Relaxed structures: amorphous Zr70Si20Al10 oxide

A learned potential made each cell by melting and quenching, and DFT then relaxed it at 0 K.

A cell of the glass, with its volume free (Al4O68Si7Zr24), relaxed in r2SCAN+rVV10:
103
Lattice="11.0322 0 0 0 11.0322 0 0 0 11.0322" pbc="T T T"
Zr 8.545 0.368 0.072
O 7.99 9.393 0.132
O 9.94 2.196 0.21
O 7.744 5.964 0.218
O 1.612 1.253 0.332
Si 5.872 1.731 0.305
O 7.45 2.237 0.398
Zr 5.121 9.403 0.391
O 6.147 0.167 0.704
O 3.63 7.816 0.787
Si 6.338 6.319 0.902
O 9.729 7.759 0.933
O 4.974 2.746 1.117
O 1.242 9.374 1.204
O 6.302 7.872 1.333
Zr 0.46 2.328 1.459
O 0.747 4.292 1.574
O 3.309 5.024 1.585
O 8.996 4.323 1.97
Zr 10.09 6.103 1.998
O 9.047 10.908 2.047
Al 4.694 4.052 2.168
O 6.011 5.349 2.248
Zr 8.357 8.838 2.178
O 1.329 6.653 2.34
O 4.286 9.759 2.291
Si 1.893 5.129 2.357
Zr 2.525 8.518 2.44
O 8.122 6.728 2.863
O 10.233 2.24 3.069
O 1.621 1.372 3.16
O 9.941 8.423 3.403
Al 9.388 0.766 3.492
Si 6.913 5.971 3.645
O 7.142 9.606 3.588
O 4.34 3.374 3.697
O 1.896 4.44 3.84
O 10.433 5.344 3.923
O 1.743 9.721 3.888
Zr 9.148 3.742 4.053
O 3.694 7.988 4.131
Zr 5.261 9.457 4.079
Si 1.193 0.129 4.2
O 8.218 1.679 4.426
O 7.408 4.645 4.399
O 5.924 6.941 4.41
Zr 2.773 2.61 4.514
O 10.607 10.954 4.453
O 4.664 0.268 4.739
Zr 10.029 8.803 5.312
O 1.882 0.77 5.524
Zr 0.776 5.187 5.557
O 0.427 7.242 5.715
Zr 4.279 7.106 5.837
O 10.224 3.875 5.914
Al 7.919 1.096 6.02
O 3.009 5.567 6.005
O 8.478 7.802 5.963
Si 4.742 0.861 6.22
O 3.957 2.303 6.232
O 1.751 3.349 6.188
O 5.506 9.003 6.202
O 8.702 10.605 6.355
O 6.28 1.082 6.702
O 2.962 8.244 6.986
O 8.39 2.428 7.101
O 5.818 6.562 7.109
O 10.937 9.302 7.201
Zr 7.125 8.221 7.295
O 3.924 0.131 7.412
Zr 1.908 1.271 7.532
Al 10.007 3.04 7.459
Zr 3.366 4.087 7.497
O 10.872 1.491 7.689
O 0.893 5.556 7.733
Zr 1.07 7.702 7.66
O 5.433 3.799 7.77
Zr 9.765 10.708 8.185
Zr 6.743 2.308 8.462
Zr 3.7 9.445 8.528
O 8.54 9.077 8.6
O 1.722 10.596 8.597
O 2.546 2.735 8.657
O 3.884 5.646 8.742
Zr 6.012 5.484 8.834
O 7.59 6.778 8.795
O 10.172 4.076 8.903
O 8.149 0.778 9.124
O 10.596 7.06 9.081
O 7.405 3.986 9.402
Si 0.063 5.426 9.357
O 2.297 7.981 9.41
O 5.378 8.742 9.358
O 5.423 1.693 9.779
Zr 8.869 7.685 10.103
O 1.482 5.337 10.184
O 10.343 10.606 10.182
Zr 3.108 6.395 10.483
O 3.529 10.228 10.464
Zr 1.423 10.491 10.677
O 5.245 5.864 10.813
Zr 8.796 3.92 10.936
O 10.146 5.459 10.867

A cell of the glass, with its volume free (Al4O68Si7Zr24), relaxed in r2SCAN+rVV10:
103
Lattice="10.7993 0 0 0 10.7993 0 0 0 10.7993" pbc="T T T"
O 0.126 3.414 0.202
O 6.18 5.76 0.183
O 5.669 8.553 0.205
O 4.09 0.144 0.361
O 6.117 2.135 0.449
Zr 9.539 10.251 0.521
O 0.679 6.624 0.664
O 2.51 2.3 0.922
O 8.557 3.373 0.92
O 8.992 6.317 0.865
O 0.756 0.111 1.045
O 4.611 4.015 0.998
Zr 7.179 7.341 1.229
O 2.519 8.889 1.413
Si 10.073 3.384 1.61
Zr 6.68 3.963 1.553
Zr 4.204 1.898 1.688
Zr 4.535 9.413 1.719
O 8.457 10.531 2.139
Al 1.278 9.812 2.321
Zr 10.405 6.652 2.437
O 10.551 8.904 2.376
O 10.446 2.127 2.532
O 10.333 4.682 2.481
O 6.972 5.614 2.583
O 6.24 8.62 2.664
O 4.493 0.227 3.011
O 8.558 7.498 2.961
O 5.879 2.893 3.096
O 3.982 7.731 3.121
O 2.836 5.226 3.321
O 2.977 2.437 3.641
Zr 8.874 9.491 3.729
Si 2.87 6.79 3.833
O 1.859 10.676 3.777
O 1.304 7.273 3.859
Zr 0.528 1.514 4.234
Si 2.569 3.895 4.268
Al 5.581 8.195 4.269
Zr 7.809 6.167 4.396
O 10.008 0.073 4.455
O 9.948 6.045 4.559
O 1.003 3.708 4.686
O 8.048 4.11 4.707
O 5.774 6.457 4.735
O 7.274 8.555 5.02
Zr 3.547 0.386 5.084
Zr 6.343 2.841 5.075
O 4.542 9.258 5.249
O 3.299 6.787 5.408
O 3.566 4.235 5.542
Al 0.387 7.226 5.499
O 9.842 8.398 5.468
O 7.437 1.361 5.691
O 10.055 2.193 5.708
Zr 9.925 4.215 5.708
O 4.696 1.865 5.926
Al 4.663 5.68 5.851
O 1.812 1.498 6.159
O 7.995 6.178 6.497
O 1.527 8.262 6.543
O 5.824 4.295 6.555
O 0.49 5.716 6.593
Zr 8.317 8.307 6.822
Zr 3.667 8.326 6.945
O 3.203 10.391 6.954
Zr 8.752 1.291 7.117
O 10.58 0.107 7.295
O 8.939 3.511 7.377
O 4.861 6.589 7.366
Si 0.983 1.237 7.544
Zr 3.972 3.4 7.561
O 7.984 10.137 7.713
O 2.404 4.545 8.031
Si 1.119 5.491 8.095
Zr 6.765 5.63 8.084
O 9.866 7.919 8.099
Zr 0.723 9.143 8.192
O 5.029 9.178 8.258
O 0.388 2.482 8.399
O 7.167 7.573 8.449
O 3.468 1.971 8.714
O 1.365 6.923 8.816
O 1.602 0.342 8.857
O 7.743 2.175 8.983
O 10.653 5.077 9.027
Zr 3.816 10.765 8.968
O 5.775 0.576 9.059
O 5.068 4.427 9.107
O 2.704 8.909 9.06
O 8.213 5.159 9.383
Zr 6.726 9.355 9.353
Zr 9.384 3.468 9.452
Si 6.815 1.344 10.036
Zr 9.9 6.91 9.975
O 9.885 1.153 10.245
O 0.181 8.813 10.194
Zr 1.085 1.619 10.533
O 7.607 0.034 10.552
Si 4.717 5.098 10.582
O 3.564 6.199 10.593
Zr 2.197 7.619 10.621
O 8.374 8.467 10.64

A cell of the glass, with its volume free (Al4O66Si6Zr24), relaxed in r2SCAN+rVV10:
100
Lattice="10.7674 0 0 0 10.7674 0 0 0 10.7674" pbc="T T T"
O 0.449 2.858 0.099
Al 9.051 5.624 0.074
O 4.438 1.057 0.342
O 5.309 6.188 0.369
O 0.107 9.037 0.373
O 3.518 3.953 0.592
O 1.671 0.476 0.746
O 6.277 3.123 0.723
O 5.205 9.114 0.665
Zr 9.34 2.126 1.091
O 8.899 4.144 1.052
O 7.605 0.852 1.298
O 9.269 6.782 1.448
Zr 6.495 7.572 1.453
O 7.865 9.096 1.517
O 2.618 8.858 1.737
Zr 5.221 4.599 1.75
Si 4.176 9.119 1.896
O 10.15 0.545 2.036
Zr 5.762 1.333 1.997
Zr 0.862 9.814 2.158
O 6.849 5.676 2.401
O 4.869 7.921 2.846
O 4.352 10.517 2.793
Si 9.844 7.389 2.898
O 4.986 2.86 2.99
O 10.676 4.573 3.031
O 0.716 7.367 2.992
O 9.818 9.023 3.045
O 8.505 2.58 3.082
Zr 8.66 4.637 3.064
Zr 8.38 10.556 3.053
O 4.096 5.198 3.339
O 6.656 0.836 3.797
O 2.014 3.225 3.977
O 9.007 6.562 4.029
O 1.43 10.354 4.021
Si 0.867 4.315 4.298
O 7.523 9.199 4.302
Zr 3.859 3.405 4.699
Zr 4.404 6.684 4.668
Al 1.242 7.305 4.686
Zr 3.403 10.207 4.674
O 9.285 0.607 4.768
O 7.74 4.217 4.905
O 1.556 5.632 4.935
Zr 7.566 2.088 5.141
O 2.825 7.969 5.101
O 6.229 7.116 5.243
O 3.575 1.252 5.281
O 10.611 3.761 5.455
O 0.12 8.355 5.579
Zr 0.067 10.48 5.657
O 5.744 2.715 5.871
O 4.449 5.068 5.862
O 4.716 9.323 5.919
Zr 7.7 5.926 6.02
Zr 6.733 9.217 6.024
O 2.104 10.191 6.536
O 0.652 1.572 6.595
O 7.197 0.375 6.706
O 3.139 3.223 6.724
Si 10.452 2.89 6.764
O 9.516 5.957 6.81
O 8.902 2.37 6.851
O 7.805 7.879 7.169
Zr 2.712 1.334 7.313
Zr 9.937 7.773 7.328
O 9.701 10.014 7.29
Zr 5.021 3.696 7.497
O 6.516 5.229 7.525
Zr 3.082 8.725 7.679
O 1.284 7.422 7.953
O 10.675 3.545 8.213
O 4.7 7.702 8.223
O 4.09 10.549 8.188
Zr 8.542 0.828 8.281
O 6.429 2.441 8.724
O 3.949 2.212 8.86
O 1.623 1.128 9.075
O 4.451 5.016 9.067
Zr 6.029 6.499 9.125
Zr 5.377 0.686 9.359
O 2.074 4.05 9.386
O 9.719 7.714 9.385
O 1.994 9.258 9.413
O 7.253 10.436 9.39
O 9.887 0.048 9.74
Si 0.462 3.957 9.656
O 8.653 2.295 9.905
O 7.658 5.117 9.85
Al 7.277 3.389 10.026
Zr 1.001 7.506 9.964
Al 0.883 10.539 10.027
Si 3.218 4.992 10.122
O 10.663 5.416 10.101
O 7.25 7.699 10.264
O 2.567 6.393 10.497
Zr 8.695 9.197 10.463
Zr 2.604 2.052 10.609

A cell of the glass, with its volume free (Al4O68Si7Zr24), relaxed in r2SCAN+rVV10:
103
Lattice="10.7183 0 0 0 10.7183 0 0 0 10.7183" pbc="T T T"
Zr 8.863 8.281 0.071
Zr 4.422 10.011 0.217
O 2.135 6.542 0.638
Zr 1.347 0.448 0.658
O 6.867 7.462 0.841
O 9.778 3.829 0.949
O 8.99 6.217 0.962
Zr 1.386 4.313 1.058
O 5.395 5.529 1.138
Si 7.085 5.833 1.137
O 3.958 8.156 1.184
O 1.245 2.353 1.441
Zr 9.471 1.903 1.46
O 10.255 0.053 1.708
O 3.302 0.518 1.73
O 7.582 1.646 1.709
O 5.846 10.236 1.811
Al 6.764 8.764 2.042
O 1.468 9.477 2.015
O 8.524 8.91 2.138
Zr 2.251 7.695 2.263
O 5.17 2.974 2.664
O 2.91 4.59 2.653
O 7.38 5.308 2.675
O 0.559 4.947 2.806
O 0.159 7.489 2.798
Zr 6.15 1.319 3.003
Zr 4.871 4.832 3.009
Zr 9.459 5.997 3.129
Zr 10.283 9.357 3.209
Si 3.077 0.194 3.309
O 9.873 1.944 3.513
O 6.048 8.11 3.502
O 3.373 9.298 3.587
O 3.689 6.899 3.713
O 1.58 0.642 3.82
Al 1.847 4.585 4.111
Si 4.53 8.243 4.104
O 4.249 0.857 4.222
Si 0.473 1.704 4.409
O 8.534 7.344 4.359
O 7.204 2.568 4.459
O 9.358 4.648 4.63
O 6.696 0.01 4.702
O 1.223 3.059 4.876
O 5.694 5.232 4.863
O 9.044 9.997 4.883
O 0.988 5.755 5.197
O 0.776 8.84 5.154
Zr 7.488 4.358 5.335
Zr 7.368 8.691 5.316
O 3.213 4.268 5.412
O 4.987 8.837 5.535
Zr 8.275 1.22 5.618
O 10.562 1.049 5.736
Zr 4.926 0.314 6.213
Zr 1.619 7.325 6.309
Zr 10.403 4.644 6.536
O 3.599 6.951 6.48
Al 2.435 3.031 6.55
O 8.863 3.007 6.614
Zr 4.613 5.173 6.728
Zr 10.49 9.849 6.73
O 3.199 1.449 6.774
O 6.45 1.433 6.935
O 8.642 5.663 6.854
O 6.683 7.218 6.882
O 8.89 8.385 6.892
O 6.386 4.183 7.072
O 6.35 9.666 7.289
O 0.826 3.194 7.437
O 8.922 0.368 7.491
Si 8.202 7.057 7.554
O 3.699 9.912 7.565
O 0.634 6.063 7.654
Zr 4.845 8.17 7.774
O 0.844 8.508 7.766
O 3.434 3.885 7.853
O 0.835 0.435 8.02
Al 2.62 0.469 8.361
Zr 10.093 1.943 8.397
O 5.048 6.07 8.608
Zr 7.048 0.209 8.763
Zr 7.082 3.634 8.881
O 9.278 4.098 9.017
O 2.916 7.391 8.978
O 8.542 7.021 9.129
O 8.005 1.947 9.283
Si 3.671 3.299 9.398
Zr 1.028 7.149 9.443
O 2.805 1.936 9.471
O 5.284 3.22 9.572
O 5.335 0.478 9.675
O 5.154 8.462 9.727
O 2.567 10.228 10.024
O 7.978 9.826 10.096
O 10.475 1.427 10.285
O 0.222 5.428 10.294
O 3.096 4.431 10.428
Zr 4.14 6.613 10.423
Si 9.355 4.908 10.491
O 0.054 8.534 10.481
O 7.539 4.829 10.574
